Relaxed structures from a DFT study of La on Hf's site in a stack of orthorhombic Hf0.5Zr0.5O2 between W(001) electrodes

They can include metastable forms and reference structures, such as a clean host or a free molecule. Learned potentials proposed many of the starting structures, and made any amorphous part.

A periodic cell (Hf29LaO120W78Zr30), relaxed in r2SCAN:
258
Lattice="11.3919 0 0 0.3881 11.6729 0 0.2704 -0.4301 26.0584" pbc="T T T"
W 8.294 4.21 0.048
W 10.187 6.919 0.026
W 9.471 11.427 0.04
W 10.858 2.39 0.072
W 3.962 3.287 0.079
W 11.261 0.172 1.443
W 8.672 1.985 1.412
W 6.138 3.777 1.438
W 10.549 4.686 1.418
W 7.976 6.484 1.449
W 9.798 9.145 1.431
W 2.793 10.021 1.415
W 7.233 10.937 1.408
W 4.223 1.084 1.519
W 1.702 2.883 1.451
W 3.587 5.53 1.5
W 0.982 7.382 1.454
W 5.421 8.294 1.493
W 6.477 1.526 3.03
W 3.194 7.795 3.047
W 5.011 10.483 3.038
W 2.066 0.624 3.085
W 10.899 2.44 3.078
W 3.902 3.327 3.109
W 8.336 4.233 3.087
W 1.331 5.112 3.052
W 5.774 6.028 3.075
W 10.163 6.924 3.083
W 7.606 8.707 3.077
W 0.627 9.599 3.081
W 9.456 11.387 3.063
W 7.237 10.944 4.508
W 11.277 0.188 4.588
W 4.269 1.068 4.575
W 8.698 1.985 4.556
W 1.722 2.884 4.593
W 6.12 3.778 4.556
W 10.513 4.687 4.588
W 3.542 5.564 4.628
W 7.955 6.479 4.636
W 0.974 7.358 4.606
W 5.396 8.239 4.634
W 9.826 9.153 4.627
W 2.827 10.053 4.573
W 6.518 1.545 6.139
W 10.898 2.449 6.192
W 3.912 3.336 6.239
W 8.301 4.232 6.221
W 1.281 5.072 6.19
W 5.748 5.936 6.229
W 3.15 7.821 6.174
W 7.638 8.784 6.227
W 0.666 9.64 6.208
W 5.025 10.462 6.171
W 9.448 11.386 6.161
W 2.076 0.615 6.259
W 10.138 6.896 6.257
W 7.242 11.026 7.469
W 4.313 1.069 7.559
W 6.16 3.639 7.596
W 11.137 0.16 7.665
W 8.924 1.964 7.668
W 1.724 2.895 7.663
W 10.383 4.704 7.717
W 0.904 7.375 7.685
W 2.896 10.033 7.657
W 3.324 5.638 7.774
W 7.902 6.808 7.825
W 5.382 7.957 7.767
W 10.144 9.117 7.909
O 4.291 7.083 9.203
O 9.889 1.01 9.315
O 1.879 6.209 9.258
O 7.183 11.105 9.387
O 6.27 3.141 9.498
O 4.391 0.961 9.577
O 0.952 2.487 9.634
O 3.135 10.318 9.643
O 10.985 4.819 9.743
Hf 2.363 0.711 9.768
O 9.671 9.738 9.801
Hf 7.722 9.204 9.978
La 5.577 5.302 10.212
Hf 9.155 5.933 10.246
Hf 6.325 1.246 10.302
Hf 10.34 2.829 10.29
Hf 1.721 4.369 10.275
Hf 4.262 8.819 10.423
Hf 11.011 11.136 10.549
Hf 0.903 7.534 10.559
O 6.06 9.216 11.28
O 1.112 -0.098 11.386
O 3.447 4.573 11.394
O 10.493 6.936 11.413
O 11.77 9.277 11.434
O 2.639 1.991 11.502
O 7.886 2.167 11.465
O 9.398 4.263 11.537
O 2.623 8.147 11.577
O 7.534 5.919 11.717
O 4.877 7.037 11.726
O 7.476 11.368 11.681
O 10.42 1.352 11.799
O 0.498 3.552 11.915
O 1.369 5.954 11.871
O 8.316 8.458 11.887
O 5.215 1.305 12.083
O 3.945 10.386 12.091
O 5.787 3.995 12.267
O 9.997 10.702 12.325
Zr 0.966 1.651 12.712
Zr 4.105 2.911 12.714
Zr 2.079 9.955 12.732
Zr 8.501 0.659 12.81
Zr 7.697 3.927 12.768
Zr 3.295 6.276 12.794
Zr 6.604 7.571 12.76
Zr 10.111 8.712 12.789
Zr 5.777 10.992 12.79
Zr 11.016 5.188 12.873
O 1.073 -0.065 13.975
O 3.448 4.6 14.026
O 10.42 6.947 13.973
O 0.563 9.096 14.032
O 5.947 9.241 13.984
O 2.608 2.094 14.05
O 7.955 2.307 14.089
O 9.484 4.461 14.067
O 5.036 6.725 14.144
O 7.091 -0.222 14.159
O 2.564 7.31 14.441
O 11.55 2.646 14.482
O 7.75 7.564 14.518
O 4.639 0.222 14.608
O 9.777 0.606 14.604
O 7.072 4.944 14.597
O 0.821 5.247 14.561
O 9.512 9.538 14.648
O 3.2 9.875 14.609
O 5.224 2.885 14.674
Hf 2.747 0.208 15.329
Hf 9.693 2.568 15.338
Hf 1.889 3.635 15.328
Hf 5.168 4.885 15.334
Hf 8.745 5.998 15.332
Hf 0.679 7.286 15.308
Hf 4.287 8.317 15.337
Hf 7.59 9.598 15.331
Hf 11.206 10.685 15.271
Hf 6.315 1.345 15.376
O 10.318 6.738 16.482
O 0.936 -0.271 16.556
O 2.485 1.898 16.572
O 7.861 2.086 16.618
O 9.386 4.256 16.586
O 3.382 4.409 16.58
O 11.843 8.919 16.642
O 5.809 9.073 16.555
O 7.326 11.233 16.621
O 4.917 6.575 16.668
O 10.071 10.686 17.003
O 5.2 1.334 17.134
O 10.322 1.655 17.078
O 0.718 3.646 17.052
O 7.657 6.01 17.138
O 1.359 6.317 17.064
O 3.137 8.331 17.073
O 8.235 8.627 17.064
O 3.742 10.973 17.12
O 5.832 3.995 17.154
Zr 8.626 0.512 17.843
Zr 11.009 5.185 17.773
Zr 10.091 8.697 17.838
Zr 0.813 1.579 17.87
Zr 4.115 2.875 17.899
Zr 7.711 3.962 17.892
Zr 3.208 6.33 17.902
Zr 6.534 7.547 17.887
Zr 2.051 9.864 17.909
Zr 5.628 10.993 17.871
O 10.423 6.965 18.973
O 7.053 -0.164 19.119
O 1.165 -0.06 19.136
O 2.577 2.175 19.127
O 9.538 4.451 19.141
O 3.539 4.653 19.127
O 5.951 9.33 19.133
O 7.99 2.308 19.2
O 5.087 6.857 19.285
O 0.568 9.156 19.363
O 9.806 0.602 19.517
O 0.861 5.257 19.544
O 9.46 9.788 19.451
O 4.667 0.311 19.639
O 11.525 2.606 19.587
O 7.844 7.668 19.59
O 3.348 9.836 19.628
O 5.276 2.901 19.719
O 7.077 4.956 19.694
O 2.65 7.304 19.672
Hf 0.674 7.215 20.244
Hf 8.845 6.081 20.326
Hf 7.612 9.675 20.267
Hf 6.444 1.339 20.442
Hf 9.66 2.562 20.421
Hf 1.799 3.64 20.365
Hf 5.15 5.001 20.387
Hf 2.825 0.062 20.455
Hf 4.355 8.359 20.623
Hf 11.134 10.753 20.57
O 10.416 6.698 21.44
O 7.565 11.19 21.616
O 2.539 1.827 21.657
O 9.467 4.321 21.736
O 3.285 4.438 21.663
O 6.184 8.93 21.729
O 1.472 11.211 21.698
O 7.943 2.209 21.787
O 10.301 1.034 21.88
O 4.862 6.518 21.901
O 10.422 9.554 21.926
O 0.57 3.428 22.037
O 5.788 3.902 22.045
O 7.689 6.266 22.034
O 1.323 6.443 22.005
O 5.266 1.19 22.131
O 4.106 10.793 22.111
O 3.119 8.282 22.281
Zr 4.162 2.786 22.564
Zr 7.609 4.307 22.727
Zr 0.784 1.351 22.756
Zr 11.181 5.312 22.784
Zr 3.062 6.29 23.043
Zr 6.029 10.96 22.987
Zr 6.415 7.416 23.343
Zr 8.884 1.224 23.503
Zr 2.864 9.879 23.624
Zr 10.2 8.924 23.914
O 6.956 0.652 24.033
O 1.514 5.045 24.001
O 8.047 8.476 23.972
O 0.933 9.213 24.02
O 1.932 0.294 24.102
O 6.593 5.431 24.14
O 10.357 6.636 24.101
O 5.19 9.369 24.115
O 9.772 11 24.092
O 10.851 1.898 24.205
O 8.506 3.257 24.208
O 3.803 3.356 24.341
W 6.455 0.81 25.907
W 1.759 5.009 25.907
W 5.165 10.199 25.927
W 2.415 0.106 26.031
W 5.992 5.811 25.96
W 3.628 7.119 25.974
W 7.832 8.258 26.024
W 0.91 9.18 26.032

A periodic cell (Hf29LaO120W78Zr30), relaxed in r2SCAN:
258
Lattice="11.3919 0 0 0.3881 11.6729 0 0.2704 -0.4301 26.0584" pbc="T T T"
W 10.183 6.889 0.029
W 9.461 11.39 0.046
W 10.853 2.35 0.072
W 3.949 3.247 0.08
W 8.287 4.175 0.051
W 11.253 0.127 1.448
W 8.665 1.946 1.418
W 6.128 3.736 1.439
W 10.537 4.643 1.413
W 7.967 6.445 1.444
W 9.797 9.11 1.435
W 2.792 9.985 1.439
W 7.229 10.902 1.419
W 4.217 1.045 1.53
W 1.693 2.837 1.454
W 3.577 5.486 1.495
W 0.974 7.343 1.452
W 5.42 8.262 1.483
W 6.471 1.483 3.037
W 1.323 5.064 3.046
W 5.006 10.449 3.043
W 2.056 0.575 3.088
W 10.887 2.387 3.074
W 3.895 3.283 3.109
W 8.322 4.185 3.081
W 5.766 5.984 3.078
W 10.157 6.88 3.08
W 3.189 7.75 3.051
W 7.6 8.668 3.086
W 0.622 9.556 3.097
W 9.451 11.34 3.074
W 7.235 10.9 4.528
W 11.275 0.136 4.595
W 4.267 1.029 4.58
W 8.686 1.929 4.56
W 1.705 2.819 4.59
W 6.11 3.736 4.567
W 10.495 4.628 4.575
W 3.538 5.514 4.615
W 7.93 6.431 4.614
W 0.967 7.317 4.598
W 5.391 8.197 4.613
W 9.815 9.106 4.633
W 2.824 10 4.611
W 6.512 1.5 6.155
W 10.884 2.394 6.184
W 3.902 3.271 6.227
W 8.28 4.172 6.205
W 1.275 5.025 6.162
W 10.142 6.849 6.241
W 3.153 7.717 6.18
W 0.669 9.578 6.241
W 5.033 10.459 6.159
W 9.449 11.336 6.175
W 2.068 0.573 6.274
W 5.706 5.923 6.276
W 7.621 8.706 6.265
W 7.247 10.982 7.494
W 4.291 1.053 7.573
W 6.16 3.586 7.621
W 5.27 8.191 7.645
W 11.16 0.112 7.661
W 8.917 1.912 7.687
W 1.705 2.838 7.68
W 10.342 4.621 7.722
W 3.165 5.467 7.73
W 8.03 6.504 7.71
W 0.911 7.343 7.721
W 2.984 9.858 7.768
W 10.111 9.078 7.897
O 9.866 0.993 9.325
O 2.044 6.193 9.342
O 6.984 10.984 9.408
O 6.161 3.206 9.543
O 5.917 8.033 9.505
O 4.378 0.952 9.595
O 0.888 2.477 9.636
O 10.999 4.799 9.711
O 3.085 10.364 9.686
Hf 2.341 0.761 9.763
O 9.63 9.735 9.778
Hf 7.669 9.173 10.044
La 5.596 5.449 10.123
Hf 6.33 1.266 10.243
Hf 9.207 5.977 10.236
Hf 10.273 2.839 10.307
Hf 1.75 4.309 10.331
Hf 10.999 11.134 10.535
Hf 0.958 7.557 10.557
Hf 4.302 8.976 10.556
O 1.105 -0.037 11.395
O 2.617 2.139 11.443
O 7.93 2.243 11.407
O 3.486 4.634 11.381
O 10.549 6.973 11.424
O 11.789 9.308 11.416
O 9.399 4.34 11.534
O 6.096 9.341 11.522
O 2.657 8.223 11.603
O 7.518 11.465 11.639
O 7.526 6.005 11.675
O 4.836 7.098 11.669
O 10.419 1.379 11.813
O 0.462 3.587 11.927
O 1.395 5.976 11.89
O 8.34 8.463 11.901
O 5.234 1.364 12.064
O 3.949 10.494 12.095
O 5.797 4.095 12.235
O 9.995 10.727 12.321
Zr 0.972 1.703 12.708
Zr 4.14 2.977 12.68
Zr 7.692 3.992 12.74
Zr 2.067 10.02 12.739
Zr 8.527 0.728 12.783
Zr 3.301 6.313 12.791
Zr 6.591 7.611 12.798
Zr 10.134 8.746 12.787
Zr 5.826 11.064 12.813
Zr 11.021 5.247 12.881
O 1.071 -0.014 13.98
O 2.628 2.131 14.016
O 3.462 4.639 14.019
O 10.425 6.99 13.989
O 0.574 9.139 14.027
O 7.11 -0.174 14.145
O 7.964 2.36 14.06
O 9.493 4.503 14.066
O 5.042 6.775 14.118
O 5.938 9.296 14.059
O 11.564 2.676 14.486
O 2.579 7.343 14.457
O 7.752 7.606 14.529
O 4.652 0.274 14.624
O 9.777 0.647 14.601
O 5.249 2.933 14.649
O 7.078 5.003 14.577
O 0.83 5.285 14.568
O 9.521 9.573 14.649
O 3.201 9.918 14.599
Hf 2.755 0.247 15.324
Hf 9.698 2.609 15.329
Hf 1.903 3.667 15.318
Hf 5.18 4.923 15.329
Hf 8.756 6.036 15.336
Hf 0.697 7.32 15.319
Hf 4.299 8.37 15.341
Hf 7.604 9.636 15.349
Hf 11.203 10.727 15.272
Hf 6.324 1.392 15.373
O 10.328 6.772 16.491
O 0.942 -0.234 16.555
O 2.495 1.936 16.557
O 7.872 2.126 16.605
O 9.394 4.292 16.583
O 3.392 4.444 16.573
O 11.851 8.956 16.64
O 5.815 9.109 16.591
O 7.334 11.276 16.618
O 4.927 6.614 16.655
O 0.729 3.68 17.045
O 10.074 10.717 17.005
O 5.212 1.371 17.134
O 10.327 1.69 17.071
O 5.842 4.026 17.137
O 7.662 6.041 17.135
O 1.366 6.353 17.075
O 3.144 8.367 17.076
O 8.245 8.658 17.075
O 3.75 11.007 17.112
Zr 8.631 0.549 17.839
Zr 11.017 5.211 17.777
Zr 10.105 8.722 17.844
Zr 0.82 1.61 17.862
Zr 4.122 2.909 17.896
Zr 7.719 3.993 17.891
Zr 3.221 6.364 17.902
Zr 6.541 7.576 17.897
Zr 2.054 9.898 17.907
Zr 5.636 11.021 17.871
O 10.429 6.99 18.981
O 7.061 -0.139 19.12
O 1.177 -0.029 19.135
O 2.578 2.215 19.113
O 9.541 4.477 19.14
O 3.552 4.685 19.123
O 5.957 9.361 19.149
O 7.997 2.333 19.195
O 5.09 6.887 19.287
O 0.574 9.179 19.361
O 9.812 0.623 19.511
O 0.863 5.277 19.549
O 9.467 9.808 19.456
O 4.666 0.335 19.635
O 11.524 2.631 19.576
O 7.849 7.688 19.599
O 3.351 9.852 19.62
O 5.281 2.922 19.715
O 7.076 4.982 19.682
O 2.653 7.323 19.676
Hf 8.847 6.098 20.334
Hf 0.678 7.236 20.252
Hf 7.62 9.693 20.274
Hf 6.447 1.357 20.441
Hf 9.667 2.575 20.422
Hf 1.797 3.658 20.365
Hf 5.155 5.023 20.389
Hf 2.831 0.069 20.457
Hf 4.357 8.384 20.631
Hf 11.129 10.768 20.575
O 10.417 6.711 21.448
O 7.573 11.203 21.625
O 2.537 1.832 21.65
O 9.466 4.33 21.736
O 3.286 4.447 21.663
O 6.195 8.939 21.738
O 1.476 11.213 21.699
O 7.947 2.212 21.784
O 10.303 1.03 21.875
O 4.862 6.529 21.904
O 10.423 9.56 21.927
O 0.561 3.424 22.031
O 5.793 3.907 22.04
O 7.683 6.266 22.035
O 1.321 6.444 22.007
O 5.262 1.188 22.125
O 4.108 10.779 22.1
O 3.11 8.283 22.278
Zr 4.165 2.788 22.552
Zr 7.612 4.306 22.733
Zr 0.786 1.348 22.758
Zr 11.181 5.312 22.784
Zr 3.06 6.293 23.044
Zr 6.027 10.953 22.987
Zr 6.41 7.414 23.353
Zr 8.877 1.207 23.5
Zr 2.853 9.871 23.623
Zr 10.197 8.913 23.914
O 6.948 0.644 24.037
O 1.517 5.03 23.995
O 8.048 8.458 23.977
O 0.928 9.198 24.022
O 1.931 0.283 24.103
O 6.592 5.426 24.14
O 10.355 6.623 24.106
O 5.182 9.358 24.109
O 9.762 10.985 24.095
O 10.844 1.874 24.206
O 8.505 3.239 24.205
O 3.789 3.304 24.339
W 6.445 0.775 25.914
W 1.76 4.977 25.901
W 5.153 10.174 25.927
W 2.415 0.072 26.031
W 5.981 5.775 25.965
W 3.614 7.086 25.981
W 7.842 8.238 26.033
W 0.918 9.15 26.038

A periodic cell (Hf29LaO120W78Zr30), relaxed in r2SCAN:
258
Lattice="11.3919 0 0 0.3881 11.6729 0 0.2704 -0.4301 26.0584" pbc="T T T"
W 8.327 4.195 0.048
W 10.195 6.895 0.034
W 9.49 11.405 0.039
W 10.876 2.36 0.072
W 3.994 3.265 0.061
W 11.281 0.137 1.444
W 8.692 1.961 1.41
W 1.722 2.853 1.439
W 6.163 3.754 1.428
W 10.568 4.66 1.418
W 9.824 9.122 1.435
W 2.818 9.993 1.422
W 7.255 10.917 1.405
W 4.237 1.054 1.51
W 3.606 5.504 1.491
W 7.995 6.46 1.455
W 1 7.353 1.457
W 5.451 8.273 1.488
W 6.506 1.503 3.017
W 1.357 5.083 3.049
W 3.223 7.768 3.048
W 5.037 10.46 3.033
W 2.084 0.588 3.081
W 10.918 2.409 3.071
W 3.926 3.293 3.079
W 8.359 4.215 3.089
W 5.799 6.002 3.081
W 10.185 6.898 3.093
W 7.633 8.683 3.082
W 0.655 9.565 3.094
W 9.482 11.355 3.064
W 8.72 1.961 4.548
W 6.143 3.756 4.543
W 7.271 10.924 4.506
W 11.304 0.149 4.59
W 4.292 1.028 4.552
W 1.735 2.835 4.572
W 10.533 4.657 4.587
W 3.568 5.531 4.605
W 0.998 7.328 4.606
W 5.425 8.211 4.631
W 9.861 9.128 4.64
W 2.86 10.009 4.596
W 7.966 6.462 4.655
W 6.551 1.516 6.118
W 10.923 2.425 6.183
W 3.95 3.242 6.151
W 8.314 4.217 6.214
W 1.325 5.032 6.171
W 3.213 7.769 6.176
W 7.655 8.771 6.237
W 0.707 9.6 6.236
W 5.07 10.465 6.161
W 9.478 11.36 6.164
W 2.093 0.589 6.263
W 5.709 5.901 6.289
W 10.171 6.874 6.286
W 7.267 11.029 7.479
W 4.316 1.041 7.55
W 6.197 3.588 7.574
W 1.027 7.339 7.648
W 11.154 0.117 7.658
W 8.957 1.963 7.669
W 1.742 2.786 7.659
W 10.398 4.657 7.711
W 3.358 5.436 7.665
W 3.074 9.88 7.735
W 7.885 6.811 7.819
W 5.401 8.122 7.803
W 10.141 9.142 7.899
O 3.278 4.009 9.117
O 9.887 1.034 9.318
O 1.945 6.293 9.306
O 7.22 11.141 9.395
O 6.33 3.156 9.492
O 4.39 0.962 9.583
O 0.968 2.517 9.649
O 10.979 4.846 9.722
O 3.073 10.33 9.678
Hf 2.374 0.73 9.808
O 9.647 9.734 9.779
Hf 7.676 9.191 9.951
La 5.425 5.235 10.158
Hf 9.117 5.951 10.242
Hf 6.312 1.264 10.324
Hf 10.356 2.852 10.292
Hf 1.727 4.427 10.322
Hf 4.282 8.893 10.477
Hf 10.975 11.152 10.547
Hf 0.885 7.576 10.551
O 6.063 9.269 11.342
O 1.07 -0.068 11.391
O 10.469 6.961 11.382
O 11.742 9.307 11.434
O 2.628 1.99 11.547
O 7.87 2.193 11.477
O 9.39 4.286 11.529
O 3.386 4.619 11.58
O 4.82 7.053 11.593
O 2.606 8.197 11.597
O 7.477 5.92 11.667
O 7.448 11.417 11.7
O 10.4 1.386 11.811
O 8.3 8.437 11.848
O 0.496 3.588 11.924
O 1.334 6.016 11.891
O 5.194 1.339 12.095
O 3.924 10.472 12.089
O 5.762 3.995 12.236
O 9.949 10.72 12.306
Zr 0.943 1.677 12.731
Zr 7.67 3.953 12.745
Zr 6.569 7.583 12.716
Zr 2.055 9.992 12.729
Zr 8.485 0.693 12.819
Zr 4.085 2.933 12.766
Zr 3.274 6.317 12.812
Zr 10.077 8.733 12.779
Zr 5.762 11.032 12.814
Zr 10.993 5.214 12.877
O 1.052 -0.035 13.987
O 10.405 6.974 13.961
O 0.544 9.124 14.026
O 5.923 9.263 13.993
O 2.58 2.127 14.085
O 7.937 2.34 14.095
O 9.454 4.496 14.061
O 3.444 4.647 14.102
O 5.015 6.774 14.082
O 7.077 -0.196 14.173
O 11.527 2.682 14.488
O 2.549 7.336 14.478
O 7.737 7.588 14.469
O 4.623 0.256 14.629
O 9.763 0.628 14.604
O 7.038 4.983 14.57
O 0.8 5.272 14.566
O 9.493 9.563 14.638
O 3.184 9.904 14.602
O 5.214 2.909 14.688
Hf 2.726 0.236 15.341
Hf 9.674 2.594 15.34
Hf 5.156 4.911 15.35
Hf 8.716 6.028 15.321
Hf 0.658 7.31 15.307
Hf 4.272 8.351 15.331
Hf 7.57 9.615 15.325
Hf 11.19 10.705 15.273
Hf 6.305 1.368 15.39
Hf 1.874 3.671 15.352
O 10.296 6.761 16.476
O 0.921 -0.255 16.562
O 2.468 1.918 16.592
O 7.849 2.105 16.626
O 9.368 4.28 16.581
O 3.366 4.426 16.621
O 4.899 6.601 16.644
O 11.828 8.938 16.641
O 5.796 9.092 16.56
O 7.314 11.248 16.626
O 8.224 8.633 17.047
O 10.054 10.699 17.002
O 5.193 1.353 17.148
O 10.308 1.673 17.078
O 0.699 3.665 17.067
O 7.628 6.026 17.12
O 1.342 6.339 17.067
O 3.131 8.352 17.082
O 3.731 10.991 17.122
O 5.82 4.012 17.159
Zr 8.615 0.528 17.846
Zr 10.991 5.209 17.771
Zr 10.076 8.71 17.836
Zr 0.797 1.596 17.883
Zr 4.104 2.891 17.918
Zr 7.701 3.978 17.896
Zr 3.194 6.345 17.903
Zr 6.52 7.565 17.886
Zr 2.041 9.878 17.912
Zr 5.617 11.01 17.874
O 10.415 6.981 18.975
O 7.046 -0.151 19.123
O 1.16 -0.046 19.142
O 2.564 2.194 19.14
O 9.527 4.468 19.137
O 3.532 4.673 19.145
O 5.944 9.345 19.136
O 7.982 2.32 19.205
O 5.077 6.871 19.28
O 0.562 9.168 19.362
O 9.804 0.612 19.513
O 0.849 5.27 19.544
O 9.453 9.798 19.452
O 4.659 0.325 19.644
O 11.515 2.621 19.598
O 7.839 7.678 19.58
O 3.341 9.846 19.629
O 5.268 2.913 19.732
O 7.069 4.972 19.689
O 2.641 7.317 19.676
Hf 0.665 7.226 20.249
Hf 8.838 6.093 20.329
Hf 7.605 9.684 20.267
Hf 6.439 1.348 20.448
Hf 9.653 2.568 20.426
Hf 1.791 3.659 20.373
Hf 5.147 5.015 20.395
Hf 2.821 0.067 20.462
Hf 4.347 8.371 20.627
Hf 11.131 10.762 20.569
O 10.41 6.707 21.447
O 7.566 11.195 21.617
O 2.54 1.83 21.667
O 9.465 4.326 21.732
O 3.284 4.444 21.675
O 6.188 8.932 21.73
O 1.468 11.216 21.698
O 7.942 2.21 21.793
O 10.301 1.038 21.878
O 4.862 6.524 21.904
O 10.43 9.552 21.924
O 0.57 3.431 22.047
O 5.791 3.908 22.05
O 7.683 6.267 22.032
O 1.321 6.435 22
O 5.263 1.19 22.138
O 4.106 10.781 22.108
O 3.112 8.277 22.282
Zr 4.164 2.791 22.568
Zr 7.614 4.306 22.732
Zr 0.789 1.346 22.76
Zr 11.181 5.312 22.784
Zr 3.059 6.287 23.047
Zr 6.03 10.957 22.987
Zr 6.415 7.418 23.351
Zr 8.889 1.217 23.506
Zr 2.871 9.865 23.635
Zr 10.209 8.914 23.907
O 6.964 0.64 24.028
O 1.512 5.05 24.005
O 8.059 8.461 23.971
O 0.942 9.188 24.023
O 1.938 0.28 24.102
O 6.609 5.434 24.143
O 10.364 6.627 24.112
O 5.198 9.357 24.11
O 9.787 10.99 24.091
O 10.857 1.882 24.209
O 8.525 3.253 24.203
O 3.796 3.368 24.343
W 6.466 0.8 25.902
W 1.777 4.984 25.909
W 5.183 10.18 25.927
W 2.42 0.082 26.03
W 6.009 5.79 25.968
W 3.646 7.105 25.979
W 7.868 8.246 26.03
W 0.939 9.155 26.036
